Relaxed structures: amorphous Ge16Sn12Se72

A learned potential made each cell by melting and quenching, and DFT then relaxed it at 0 K.

A cell of the glass, with its volume free (16 Ge, 72 Se and 12 Sn atoms), relaxed in r2SCAN+rVV10:
100
Lattice="14.7982 0 0 0 14.7982 0 0 0 14.7982" pbc="T T T"
Sn 6.138 5.978 0.213
Se 14.711 7.84 0.175
Se 8.359 7.195 0.278
Ge 3.788 9.223 0.488
Se 5.74 10.607 0.569
Sn 14.156 12.804 0.693
Se 6.067 3.6 1.193
Se 4.569 14.113 1.377
Se 12.38 1.44 1.451
Sn 0.506 5.738 1.481
Se 4.347 7.202 1.604
Se 12.853 5.021 1.773
Ge 1.422 0.859 2.03
Se 2.462 10.516 1.99
Sn 0.165 9.389 2.141
Se 13.038 10.992 2.141
Se 3.721 1.141 2.576
Se 11.373 14.528 2.75
Se 10.788 8.519 2.869
Se 0.436 13.705 2.851
Ge 13.216 3.035 2.972
Se 0.807 2.85 3.209
Se 8.055 13.574 3.557
Se 1.552 6.462 3.722
Se 7.658 1.08 3.778
Se 6.934 8.393 3.759
Se 10.14 10.574 3.824
Se 5.12 5.185 4.024
Se 4.622 12.115 4.108
Se 9.096 5.021 4.199
Se 14.731 8.034 4.323
Ge 7.135 6.249 4.767
Sn 10.689 6.929 4.887
Se 12.019 3.152 5.002
Sn 11.733 0.639 5.122
Ge 8.415 9.616 5.158
Se 5.268 3.204 5.293
Ge 6.524 12.854 5.274
Se 3.75 8.742 5.65
Se 1.192 11.782 5.753
Ge 3.466 11.074 5.889
Ge 8.038 1.005 6.15
Se 13.945 14.519 6.057
Se 12.779 6.272 6.23
Se 7.357 11.106 6.647
Se 9.578 8.301 6.727
Se 9.964 14.52 6.678
Se 6.172 14.532 6.913
Se 6.772 6.353 7.113
Ge 6.234 4.078 7.313
Se 2.484 5.757 7.286
Se 8.267 2.846 7.595
Se 0.145 3.293 7.692
Ge 2.894 8.052 7.737
Se 11.366 5.176 7.83
Ge 14.12 1.066 7.983
Se 4.017 11.628 8.136
Sn 1.457 11.35 8.256
Se 10.133 11.713 8.346
Se 0.862 8.909 8.653
Se 12.4 12.186 8.754
Ge 12.982 3.796 8.949
Se 12.145 1.571 9.192
Se 1.177 0.249 9.261
Se 5.125 3.741 9.388
Ge 3.623 5.588 9.361
Se 4.492 7.803 9.511
Se 12.074 8.699 9.832
Sn 9.502 9.542 9.817
Se 6.852 11.87 10.116
Se 0.601 12.934 10.09
Se 9.413 14.636 10.318
Se 1.923 5.264 10.965
Se 13.3 4.74 11.073
Sn 11.546 6.605 11.101
Se 9.094 5.793 11.222
Se 8.903 1.903 11.291
Sn 12.38 12.036 11.301
Se 6.251 10.192 11.645
Ge 8.47 12.843 11.562
Se 10.062 11.102 12.14
Se 12.737 14.347 12.347
Se 3.659 12.712 12.512
Se 5.505 5.77 12.573
Se 13.827 10.321 12.568
Se 10.689 2.482 12.795
Se 4.491 2.199 12.901
Sn 3.035 6.181 13.071
Se 2.972 8.788 13.111
Ge 5.682 11.773 13.312
Se 0.635 11.716 13.532
Ge 9.588 5.831 13.572
Se 7.38 13.43 13.589
Se 11.658 6.954 13.655
Sn 3.561 0.048 13.954
Se 6.549 2.446 13.991
Se 11.935 13.578 14.4
Se 1.069 0.676 14.456
Se 9.611 3.604 14.518
Se 2.084 4.446 14.747

A cell of the glass, with its volume free (16 Ge, 72 Se and 12 Sn atoms), relaxed in r2SCAN+rVV10:
100
Lattice="14.5464 0 0 0 14.5464 0 0 0 14.5464" pbc="T T T"
Sn 6.472 1.259 0.092
Se 1.379 2.61 0.319
Se 8.705 12.546 0.311
Ge 9.099 3.992 0.711
Se 2.748 10.362 0.719
Se 13.158 5.819 1.071
Se 13.773 2.332 1.205
Ge 0.251 7.508 1.44
Ge 13.924 14.526 1.592
Se 8.496 1.951 1.761
Se 9.882 9.65 1.988
Se 11.8 13.628 2.07
Se 3.656 14.003 2.055
Se 14.106 9.666 2.163
Se 9.506 5.706 2.321
Se 6.08 8.962 2.307
Sn 4.584 2.998 2.494
Se 2.133 6.768 2.689
Se 6.457 11.243 2.713
Se 5.619 0.551 2.759
Sn 3.52 8.975 2.79
Ge 11.781 5.405 2.968
Se 5.992 4.971 3.222
Sn 11.953 9.141 3.382
Se 2.334 2.81 3.654
Se 0.292 13.887 3.723
Ge 2.38 0.409 3.827
Se 11.952 3.27 3.882
Sn 8.79 11.011 3.919
Se 8.343 13.542 4.536
Sn 9.316 3.233 4.552
Se 2.813 10.685 4.589
Se 11.934 6.969 4.737
Se 11.684 11.328 4.768
Se 10.269 0.288 4.93
Se 4.393 7.6 5.532
Ge 5.735 4.583 5.594
Se 8.357 9.293 5.804
Se 3.403 0.235 5.97
Se 6.042 2.283 5.988
Se 3.561 5.447 6.106
Se 0.614 7.759 6.284
Ge 2.622 9.036 6.27
Se 13.604 0.466 6.635
Se 0.062 4.185 6.618
Se 5.935 12.307 6.593
Se 7.399 5.593 6.86
Se 2.168 13.047 6.978
Sn 11.515 10.596 7.22
Se 0.573 2.076 7.443
Se 10.15 3.315 7.366
Ge 7.61 10.831 7.449
Sn 10.155 0.728 7.527
Se 11.641 8.131 7.787
Sn 7.566 3.053 7.967
Ge 4.027 11.934 8
Se 13.885 11.035 8.13
Se 9.609 12.045 8.117
Se 13.079 5.047 8.172
Ge 13.955 8.655 8.154
Se 3.007 9.82 8.458
Se 12.333 14.393 8.542
Se 7.964 0.504 8.695
Se 6.804 9.41 9.142
Se 3.828 0.546 9.434
Se 2.212 4.618 9.389
Ge 0.063 5.535 9.936
Se 6.014 3.53 10.01
Se 4.115 12.891 10.194
Se 0.043 7.911 10.31
Se 5.703 1.372 10.757
Se 0.727 0.635 11.008
Se 8.559 12.605 10.972
Se 6.83 6.76 11.111
Se 10.336 8.625 11.119
Sn 8.193 10.081 11.219
Se 13.435 11.773 11.526
Se 2.97 4.276 11.588
Se 9.813 4.256 11.609
Se 3.661 8.914 11.652
Se 13.661 4.529 11.862
Sn 0.986 2.837 12.341
Ge 13.953 13.913 12.494
Ge 8.598 6.063 12.558
Se 8.193 1.272 12.672
Ge 5.612 8.05 12.71
Se 11.823 0.386 12.788
Ge 7.694 13.5 12.946
Se 10.175 7.72 13.262
Se 7.024 9.782 13.487
Se 12.49 10.917 13.496
Se 0.674 7.571 13.645
Se 10.909 3.905 13.657
Se 5.444 13.594 13.688
Ge 2.82 8.495 13.83
Se 7.261 4.982 14.181
Sn 11.129 12.966 14.242
Se 4.575 3 14.486
Se 4.504 6.909 14.49
Se 0.629 13.402 14.489

A cell of the glass, with its volume free (16 Ge, 72 Se and 12 Sn atoms), relaxed in r2SCAN+rVV10:
100
Lattice="14.5438 0 0 0 14.5438 0 0 0 14.5438" pbc="T T T"
Se 9.655 1.663 0.011
Sn 5.278 1.934 0.032
Sn 2.525 14.111 0.017
Se 8.321 6.853 0.055
Sn 10.739 3.966 0.332
Se 3.982 5.7 0.303
Se 0.096 13.572 0.339
Se 13.209 3.682 0.84
Se 2.543 10.38 0.884
Sn 11.527 11.86 1.11
Sn 6.261 6.162 1.487
Ge 0.634 11.627 1.603
Se 9.806 5.943 1.692
Se 13.339 10.151 1.69
Se 9.437 10.473 1.685
Se 4.105 13.656 2
Ge 10.014 0.765 2.173
Se 1.929 8.629 2.335
Se 5.328 2.625 2.518
Se 7.237 3.955 2.49
Se 11.959 13.984 2.474
Se 7.925 14.301 2.524
Se 6.197 8.456 2.694
Se 1.224 5.434 2.765
Se 13.628 6.34 3.07
Se 10.496 2.51 3.715
Se 0.757 12.294 3.899
Ge 9.769 10.323 4.01
Ge 2.834 13.439 3.971
Se 1.291 3.568 4.185
Se 4.593 5.711 4.436
Se 10.344 8.032 4.434
Ge 4.705 8.074 4.482
Se 2.666 9.287 4.456
Se 7.571 0.128 4.826
Se 2.754 0.919 5.277
Ge 8.754 2.155 5.31
Se 10.539 12.123 5.28
Se 4.39 12.323 5.381
Se 8.249 11.237 5.545
Sn 13.781 6.967 5.585
Se 13.048 9.45 5.73
Se 7.666 4.252 5.815
Sn 2.644 4.916 5.92
Se 5.966 9.176 6.219
Se 12.143 5.113 6.301
Se 9.46 7.9 6.607
Sn 0.321 13.939 6.769
Ge 3.991 14.127 6.883
Se 1.343 6.755 7.072
Se 0.157 10.351 7.122
Se 6.059 0.538 7.424
Se 9.744 1.832 7.468
Se 3.636 3.21 7.603
Se 4.275 10.013 7.652
Ge 11.067 6.564 7.785
Se 14.238 1.818 7.917
Ge 8.528 3.817 7.969
Se 5.546 6.372 7.962
Se 12.55 13.251 8.282
Se 2.449 13.582 8.62
Se 12.635 7.795 9.087
Ge 4.944 4.467 9.184
Sn 13.196 10.797 9.189
Se 9.602 5.472 9.28
Se 10.743 10.161 9.304
Sn 5.267 8.468 9.446
Se 9.592 12.299 9.56
Ge 13.143 0.558 9.652
Se 7.76 9.012 9.697
Ge 6.808 0.495 9.763
Se 6.981 3.306 9.771
Sn 1.841 1.562 9.854
Se 13.68 4.324 10.056
Se 5.825 12.357 10.192
Se 1.348 8.639 10.462
Se 11.207 1.537 10.58
Ge 7.853 11.165 10.683
Se 4.691 1.079 10.97
Se 3.523 4.71 11.088
Sn 14.167 6.64 11.188
Se 0.259 10.554 11.21
Se 0.115 14.526 11.313
Ge 12.386 3.264 11.746
Se 4.333 8.312 11.802
Ge 5.033 13.595 12.107
Se 6.375 7.115 12.273
Se 10.612 4.675 12.423
Se 3.076 12.456 12.69
Ge 5.113 5.176 12.829
Se 8.066 11.049 13.058
Se 11.509 12.347 13.144
Se 6.749 3.522 13.236
Se 1.105 5.522 13.153
Se 12.917 7.636 13.249
Se 9.274 13.061 13.274
Se 13.544 2.182 13.577
Se 2.764 2.015 13.964
Se 0.566 7.593 14.121
Se 6.296 14.112 14.068

A cell of the glass, with its volume free (16 Ge, 72 Se and 12 Sn atoms), relaxed in r2SCAN+rVV10:
100
Lattice="14.5739 0 0 0 14.5739 0 0 0 14.5739" pbc="T T T"
Se 9.846 14.015 0.064
Ge 6.379 4.206 0.208
Se 10.312 5.449 0.585
Se 0.61 8.278 0.626
Se 5.625 9.882 1.016
Se 5.89 13.791 0.996
Se 3.5 10.824 1.127
Se 13.966 4.9 1.247
Se 5.233 7.65 1.695
Sn 8.202 13.57 1.994
Se 1.181 1.693 2.134
Se 11.352 2.415 2.115
Se 2.98 0.206 2.325
Ge 0.73 6.553 2.272
Se 11.815 9.87 2.252
Ge 14.152 9.466 2.398
Se 0.611 11.623 2.458
Se 5.893 4.504 2.568
Se 8.546 11.139 2.776
Se 2.779 5.487 2.896
Sn 9.472 5.827 3.014
Se 12.539 13.599 3.012
Sn 12.811 4.075 3.349
Se 7.924 3.827 3.47
Ge 1.868 3.383 3.689
Se 8.751 8.053 3.944
Sn 10.938 0.722 3.999
Ge 11.86 11.54 3.968
Se 8.408 0.451 4.062
Se 14.447 7.814 4.105
Sn 6.224 7.946 4.113
Ge 3.211 0.251 4.698
Se 11.401 5.699 4.664
Se 5.75 10.405 4.712
Se 9.641 11.55 4.808
Sn 0.912 11.623 5.007
Se 14.567 3.639 5.11
Se 5.27 13.711 5.111
Se 3.506 2.565 5.201
Se 2.307 9.49 5.511
Se 13.13 11.014 5.891
Se 1.335 13.984 5.92
Se 5.426 6.355 6.005
Se 11.692 1.764 6.246
Se 9.751 3.065 6.461
Se 4.307 10.096 6.541
Se 7.437 5.368 6.664
Ge 5.787 14.071 7.444
Se 13.668 7.925 7.576
Se 9.529 14.07 7.6
Se 6.302 1.812 7.731
Se 0.76 6.268 7.795
Ge 8.64 1.663 8.05
Se 8.583 6.77 8.136
Se 7.634 12.819 8.228
Se 0.929 2.71 8.463
Se 4.164 12.953 8.72
Se 11.724 4.788 9.253
Se 3.635 5.872 9.395
Se 2.392 9.868 9.354
Sn 14.263 4.679 9.513
Se 13.267 11.231 9.636
Sn 0.013 9.006 9.692
Se 12.531 0.96 10.092
Ge 7.13 6.693 10.056
Se 3.987 1.771 10.349
Se 8.826 2.577 10.261
Se 5.603 4.896 10.278
Se 6.22 8.834 10.325
Se 0.904 13.885 10.271
Ge 1.698 1.586 10.389
Ge 11.163 2.861 10.522
Se 10.412 8.599 10.491
Sn 3.774 8.138 10.613
Ge 11.488 10.68 11.027
Se 9.971 12.489 10.979
Sn 4.416 13.852 11.204
Se 13.81 7.617 11.679
Se 6.892 14.451 11.687
Se 0.334 5.487 11.856
Se 4.834 11.309 11.984
Se 8.388 6.12 12.172
Ge 13.301 1.485 12.284
Se 0.849 2.604 12.373
Ge 0.998 13.4 12.606
Ge 9.652 8.2 12.711
Se 11.586 2.998 12.884
Se 0.851 11.058 12.927
Se 3.161 8.099 13.079
Ge 3.13 10.488 13.353
Se 12.018 10.474 13.357
Sn 9.784 11.785 13.417
Se 2.997 14.269 13.447
Se 8.11 9.838 13.575
Se 13.595 14.183 13.706
Sn 6.388 1.096 13.845
Se 4.602 2.962 13.818
Se 6.761 6.501 14.036
Se 11.25 7.452 14.347
Se 8.239 2.764 14.466

A cell of the glass, with its volume free (16 Ge, 72 Se and 12 Sn atoms), relaxed in r2SCAN+rVV10:
100
Lattice="14.6475 0 0 0 14.6475 0 0 0 14.6475" pbc="T T T"
Se 10.368 9.804 0.231
Ge 3.443 14.425 0.157
Sn 7.323 0.372 0.3
Se 5.973 2.873 0.298
Se 1.376 7.075 0.435
Ge 1.351 9.494 0.534
Ge 6.872 6.249 0.606
Se 5.322 13.154 0.719
Se 1.548 13.117 0.804
Se 13.665 1.517 0.93
Se 6.693 8.645 0.894
Se 4.724 5.369 1.001
Ge 10.087 12.068 0.97
Se 3.493 10.103 1.274
Se 2.929 1.654 1.577
Se 8.642 5.352 1.871
Ge 8.715 9.444 1.916
Se 14.145 10.143 1.885
Ge 0.926 0.422 1.968
Se 7.975 11.732 2.199
Sn 4.239 7.683 2.368
Ge 0.538 6.61 2.582
Se 11.594 12.709 2.66
Se 8.228 0.734 2.884
Se 11.23 3.453 2.884
Se 0.644 4.266 2.932
Se 12.921 6.982 3.127
Ge 13.1 4.673 3.746
Sn 9.443 13.444 3.926
Sn 7.976 6.601 3.989
Se 9.509 8.679 3.96
Sn 0.903 10.032 3.986
Se 0.145 0.042 4.207
Se 1.989 7.644 4.214
Se 2.826 11.664 4.311
Se 5.62 7.126 4.659
Ge 10.552 3.787 5.137
Ge 1.853 13.5 5.436
Se 11.329 0.41 5.55
Se 3.755 0.252 5.703
Se 13.784 9.927 5.77
Se 12.738 4.112 6.029
Se 9.041 5.405 5.961
Se 9.533 1.854 6.07
Se 6.414 12.556 6.082
Se 2.618 4.742 6.225
Se 8.769 12.484 6.215
Se 5.593 10.417 6.606
Se 5.988 3.194 6.74
Se 8.511 8.824 7.363
Se 0.916 13.025 7.545
Se 12.114 7.141 7.711
Se 2.807 8.83 7.696
Sn 0.789 10.451 7.655
Se 0.864 5.047 7.782
Se 6.499 1.217 7.913
Ge 4.066 3.955 7.928
Ge 4.232 0.485 8.049
Se 10.698 9.012 8.081
Se 11.84 11.993 8.094
Sn 11.436 14.49 8.131
Se 9.868 3.723 8.597
Se 13.609 0.888 8.966
Se 3.033 2.196 9.142
Sn 2.176 6.76 9.175
Sn 6.077 10.972 9.201
Se 3.879 13.145 9.305
Se 4.522 5.744 9.419
Se 7.149 8.289 9.358
Se 9.331 14.366 9.576
Se 14.363 9.99 9.896
Se 9.335 5.529 10.038
Sn 11.759 6.292 10.085
Ge 13.016 11.929 10.127
Se 13.447 4.342 10.238
Sn 9.271 2.106 10.479
Se 3.848 10.053 10.496
Se 9.143 11.044 10.841
Se 13.957 14.07 10.801
Se 6.895 2.814 11.072
Se 8.681 8.763 11.083
Se 1.309 7.135 11.564
Ge 4.708 13.494 11.565
Se 6.985 14.039 11.846
Ge 14.542 5.274 12.13
Se 12.176 7.848 12.1
Se 11.921 11.323 12.169
Se 10.932 2.654 12.348
Se 3.282 0.473 12.523
Se 4.516 11.263 12.451
Se 7.447 5.983 12.993
Se 0.92 10.358 12.998
Sn 7.625 11.677 13.026
Ge 7.395 3.625 13.227
Se 1.283 3.699 13.276
Se 13.922 12.021 13.338
Se 14.592 1.761 13.446
Se 12.768 6.074 13.52
Se 9.621 13.597 13.936
Se 9.406 2.684 14.134

A cell of the glass, with its volume free (16 Ge, 72 Se and 12 Sn atoms), relaxed in r2SCAN+rVV10:
100
Lattice="14.5443 0 0 0 14.5443 0 0 0 14.5443" pbc="T T T"
Sn 11.878 5.869 0.13
Se 9.229 14.01 0.13
Se 5.25 7.517 0.316
Ge 11.987 10.708 0.487
Se 9.265 6.224 0.661
Se 9.905 9.559 0.739
Ge 11.5 14.306 0.746
Se 1.677 1.863 0.962
Se 7.431 2.812 0.995
Se 13.749 9.166 0.996
Se 0.765 6.03 1.204
Se 4.906 14.344 1.581
Ge 8.839 1.132 1.816
Se 3.729 10.961 1.788
Se 4.401 4.278 2.067
Se 12.285 12.515 2.076
Ge 4.88 8.939 2.205
Se 11.169 1.592 2.311
Sn 1.895 4.002 2.327
Ge 2.823 0.424 2.481
Se 7.367 11.691 2.618
Se 12.029 5.359 2.842
Ge 5.175 12.434 3.007
Ge 13.064 8.669 3.206
Se 7.023 9.402 3.189
Se 1.359 13.202 3.188
Se 10.707 8.626 3.603
Se 7.183 6.371 3.749
Se 3.362 7.953 3.757
Se 14.311 0.25 3.856
Se 7.985 0.483 3.888
Se 13.743 6.517 3.939
Sn 4.716 5.824 4.045
Se 3.447 1.384 4.565
Sn 10.5 14.388 4.586
Se 0.78 3.953 4.666
Se 13.663 10.434 4.706
Ge 1.189 1.673 5.198
Se 4.7 12.924 5.326
Se 10.018 5.434 5.448
Ge 11.52 9.793 5.511
Se 11.806 2.254 5.821
Se 6.444 3.366 5.815
Se 9.673 11.288 5.772
Ge 7.695 5.416 5.892
Se 4.444 4.532 6.243
Se 5.85 11.076 6.284
Se 7.972 8.729 6.812
Se 2.569 7.904 6.903
Se 12.66 12.941 7.024
Ge 10.947 4.12 7.175
Se 2.195 11.923 7.421
Se 8.962 14.286 7.437
Se 0.985 1.214 7.529
Se 12.1 8.598 7.452
Sn 13 0.866 7.627
Sn 3.893 10.014 7.583
Se 6.855 6.83 7.662
Ge 10.429 12.439 7.724
Se 12.744 4.977 8.309
Se 9.017 3.61 8.478
Se 1.931 4.396 8.639
Sn 9.836 8.91 8.582
Se 4.931 1.375 8.79
Se 0.626 10.788 8.816
Sn 2.227 6.899 9.218
Sn 9.636 1.33 9.36
Se 5.638 3.46 9.581
Se 10.002 11.255 9.711
Se 5.053 9.509 9.814
Se 12.1 1.138 10.008
Se 14.214 12.553 10.011
Se 14.395 7.487 10.098
Se 9.297 7.167 10.363
Sn 11.354 4.837 10.725
Se 4.22 7.431 10.711
Se 4.122 12.871 10.712
Ge 1.64 3.629 10.844
Ge 3.922 0.677 10.851
Se 1.62 1.277 11.062
Se 8.221 0.802 11.374
Ge 6.733 2.657 11.533
Se 11.332 7.439 11.594
Se 14.055 4.009 11.943
Se 7.502 4.723 12.341
Se 3.113 4.861 12.279
Se 0.149 8.056 12.345
Sn 0.107 11.922 12.47
Se 2.217 10.49 12.737
Se 12.191 11.187 12.745
Se 5.011 1.581 12.779
Se 3.629 12.376 12.982
Se 5.428 9.115 13.141
Se 9.074 9.663 13.07
Sn 0.905 5.756 13.246
Se 7.045 10.757 13.499
Se 13.043 0.528 13.629
Se 11.028 3.336 13.701
Ge 8.909 4.164 14.221
Se 0.397 13.823 14.153
